Relaxed crystal structures

Ta2CoC (P63/mmc), relaxed in r2SCAN:
{"group": "P6_3/mmc", "cell": {"a": 3.078, "c": 13}, "sites": [["Ta", "4f", "1/3", "2/3", 0.0978], ["Co", "2d", "1/3", "2/3", 0.75], ["C", "2a", 0, 0, 0]]}

Ta2CoC (P63/mmc), no spin, relaxed in r2SCAN:
{"group": "P6_3/mmc", "cell": {"a": 3.064, "c": 12.852}, "sites": [["Ta", "4f", "1/3", "2/3", 0.0995], ["Co", "2d", "1/3", "2/3", 0.75], ["C", "2a", 0, 0, 0]]}

Ta3C2 (P63/mmc), relaxed in r2SCAN:
{"group": "P6_3/mmc", "cell": {"a": 3.132, "c": 29.952}, "sites": [["Ta", "2a", 0, 0, 0], ["C", "4f", "2/3", "1/3", 0.0437], ["Ta", "4f", "1/3", "2/3", 0.0846], ["Ta", "4e", 0, 0, 0.1653], ["C", "4f", "2/3", "1/3", 0.2045], ["Ta", "2c", "1/3", "2/3", 0.25]]}

Ta5WC4 (P63/mmc), relaxed in r2SCAN:
{"group": "P6_3/mmc", "cell": {"a": 3.107, "c": 29.934}, "sites": [["Ta", "2a", 0, 0, 0], ["C", "4f", "2/3", "1/3", 0.044], ["Ta", "4f", "1/3", "2/3", 0.0856], ["Ta", "4e", 0, 0, 0.1652], ["C", "4f", "2/3", "1/3", 0.2062], ["W", "2c", "1/3", "2/3", 0.25]]}

Ta4WC3 (P63/mmc), relaxed in r2SCAN:
{"group": "P6_3/mmc", "cell": {"a": 3.09, "c": 24.89}, "sites": [["Ta", "4f", "1/3", "2/3", 0.0536], ["Ta", "4e", 0, 0, 0.1552], ["W", "2c", "1/3", "2/3", 0.25], ["C", "2a", 0, 0, 0], ["C", "4f", "2/3", "1/3", 0.1063]]}

Ta4WC3 (Cmcm), no spin, relaxed in r2SCAN:
{"group": "Cmcm", "cell": {"a": 3.167, "b": 5.287, "c": 24.453}, "sites": [["Ta", "8f", 0, 0.3383, 0.0546], ["Ta", "8f", 0, 0.0001, 0.1577], ["W", "4c", 0, 0.4873, 0.25], ["C", "4a", 0, 0, 0], ["C", "8f", 0, 0.6703, 0.1063]]}

Ta3C2 (R-3m), no spin, relaxed in r2SCAN:
{"group": "R-3m", "cell": {"a": 3.135, "c": 22.404}, "sites": [["Ta", "3a", 0, 0, 0], ["Ta", "6c", 0, 0, 0.2207], ["C", "6c", 0, 0, 0.392]]}
